Relaxed crystal structures

RbCuMnSe2 (I-4m2), relaxed in r2SCAN:
{"group": "I-4m2", "cell": {"a": 4.102, "c": 14.279}, "sites": [["Rb", "2a", 0, 0, 0], ["Cu", "2c", 0, 0.5, 0.25], ["Mn", "2d", 0, 0.5, 0.75], ["Se", "4e", 0, 0, 0.353]]}

CuMn2InSe4 (I-42m), relaxed in r2SCAN:
{"group": "I-42m", "cell": {"a": 5.818, "c": 11.671}, "sites": [["Cu", "2a", 0, 0, 0], ["In", "2b", 0, 0, 0.5], ["Mn", "4d", 0, 0.5, 0.25], ["Se", "8i", 0.2365, 0.2365, 0.1246]]}

CuMnO(PO4) (C2/c), relaxed in r2SCAN:
{"group": "C2/c", "cell": {"a": 7.132, "b": 8.416, "c": 6.841, "beta": 120.87}, "sites": [["Mn", "4a", 0, 0, 0], ["Cu", "4d", 0.25, 0.25, 0.5], ["P", "4e", 0, 0.6349, 0.25], ["O", "4e", 0, 0.1101, 0.25], ["O", "8f", 0.951, 0.254, 0.8963], ["O", "8f", 0.6948, 0.9758, 0.8891]]}

CuMnO(SO4) (C2/c), relaxed in r2SCAN:
{"group": "C2/c", "cell": {"a": 7.524, "b": 8.399, "c": 6.986, "beta": 123.72}, "sites": [["Mn", "4a", 0, 0, 0], ["Cu", "4d", 0.25, 0.25, 0.5], ["S", "4e", 0, 0.647, 0.25], ["O", "4e", 0, 0.1279, 0.25], ["O", "8f", 0.9283, 0.2457, 0.8642], ["O", "8f", 0.6793, 0.9537, 0.9178]]}

CuMnF4 (P21/c), relaxed in HSE06:
{"group": "P2_1/c", "cell": {"a": 5.607, "b": 4.778, "c": 5.991, "beta": 110.43}, "sites": [["Mn", "2a", 0, 0, 0], ["Cu", "2d", 0.5, 0, 0.5], ["F", "4e", 0.341, 0.2802, 0.6211], ["F", "4e", 0.831, 0.317, 0.1511]]}

CsCuMnF6 (C2/c), relaxed in r2SCAN:
{"group": "C2/c", "cell": {"a": 10.228, "b": 10.533, "c": 7.543, "beta": 136.43}, "sites": [["Cs", "4e", 0, 0.6196, 0.25], ["Mn", "4a", 0, 0, 0], ["Cu", "4d", 0.25, 0.25, 0.5], ["F", "4e", 0, 0.9367, 0.25], ["F", "4e", 0, 0.3204, 0.25], ["F", "8f", 0.8195, 0.138, 0.8772], ["F", "8f", 0.2009, 0.1017, 0.2437]]}

KCuMnF6 (P2/m), relaxed in r2SCAN:
{"group": "P2/m", "cell": {"a": 5.627, "b": 7.891, "c": 5.645, "beta": 92.28}, "sites": [["K", "2i", 0, 0.2473, 0], ["Cu", "1d", 0.5, 0, 0], ["Cu", "1e", 0.5, 0.5, 0], ["Mn", "1c", 0, 0, 0.5], ["Mn", "1f", 0, 0.5, 0.5], ["F", "2j", 0.5, 0.2615, 0], ["F", "2k", 0, 0.2389, 0.5], ["F", "2m", 0.2234, 0, 0.2686], ["F", "2m", 0.2457, 0, 0.7775], ["F", "2n", 0.2223, 0.5, 0.2718], ["F", "2n", 0.2313, 0.5, 0.7545]]}

LiCuMnF6 (P42nm), relaxed in r2SCAN:
{"group": "P4_2nm", "cell": {"a": 4.832, "c": 8.698}, "sites": [["Li", "2a", 0, 0, 0], ["Cu", "2a", 0, 0, 0.3236], ["Mn", "2a", 0, 0, 0.6643], ["F", "4c", 0.1817, 0.1817, 0.8199], ["F", "4c", 0.183, 0.183, 0.5008], ["F", "4c", 0.1934, 0.1934, 0.1662]]}

CuMnGaO4 (C2/c), relaxed in r2SCAN:
{"group": "C2/c", "cell": {"a": 7.983, "b": 7.982, "c": 6.239, "beta": 131.67}, "sites": [["Mn", "4a", 0, 0, 0], ["Cu", "4d", 0.25, 0.25, 0.5], ["Ga", "4e", 0, 0.6297, 0.25], ["O", "8f", 0.7568, 0.0036, 0.9952], ["O", "8f", 0.9822, 0.2376, 0.9782]]}

CuMnTeI (I212121), relaxed in r2SCAN:
{"group": "I2_12_12_1", "cell": {"a": 6.222, "b": 6.243, "c": 12.212}, "sites": [["Cu", "4c", 0, 0.25, 0.141], ["Mn", "4c", 0, 0.25, 0.6341], ["Te", "4a", 0.7629, 0, 0.25], ["I", "4b", 0.25, 0.0162, 0]]}

CuMnSeI (I212121), relaxed in HSE06:
{"group": "I2_12_12_1", "cell": {"a": 5.951, "b": 6.047, "c": 12.168}, "sites": [["Cu", "4c", 0, 0.25, 0.1544], ["Mn", "4c", 0, 0.25, 0.6458], ["Se", "4a", 0.7579, 0, 0.25], ["I", "4b", 0.25, 0.0137, 0]]}

CuMnSI (Cc), relaxed in HSE06:
{"group": "Cc", "cell": {"a": 8.364, "b": 8.352, "c": 7.206, "beta": 125.34}, "sites": [["Cu", "4a", 0.045, 0.1823, 0], ["Mn", "4a", 0.4606, 0.0967, 0.0011], ["S", "4a", 0.3622, 0.1255, 0.2499], ["I", "4a", 0.8713, 0.1196, 0.2488]]}

Cu2Mn2OSe2 (I4/mmm), relaxed in r2SCAN:
{"group": "I4/mmm", "cell": {"a": 4.057, "c": 13.509}, "sites": [["Mn", "4c", 0, 0.5, 0], ["Cu", "4d", 0, 0.5, 0.25], ["O", "2b", 0, 0, 0.5], ["Se", "4e", 0, 0, 0.1436]]}

CuMnTeO6 (P42nm), relaxed in HSE06:
{"group": "P4_2nm", "cell": {"a": 4.585, "c": 8.817}, "sites": [["Te", "2a", 0, 0, 0], ["Cu", "2a", 0, 0, 0.3344], ["Mn", "2a", 0, 0, 0.6641], ["O", "4c", 0.3188, 0.3188, 0.3286], ["O", "4c", 0.2988, 0.2988, 0.6591], ["O", "4c", 0.3, 0.3, 0.0056]]}

CuMnSI (I212121), relaxed in HSE06:
{"group": "I2_12_12_1", "cell": {"a": 5.753, "b": 5.89, "c": 12.026}, "sites": [["Cu", "4c", 0, 0.25, 0.1732], ["Mn", "4c", 0, 0.25, 0.6502], ["S", "4a", 0.7507, 0, 0.25], ["I", "4b", 0.25, 0.0153, 0]]}

CuMnSeI (I212121), relaxed in r2SCAN:
{"group": "I2_12_12_1", "cell": {"a": 5.896, "b": 5.981, "c": 11.968}, "sites": [["Cu", "4c", 0, 0.25, 0.1529], ["Mn", "4c", 0, 0.25, 0.6469], ["Se", "4a", 0.7602, 0, 0.25], ["I", "4b", 0.25, 0.014, 0]]}
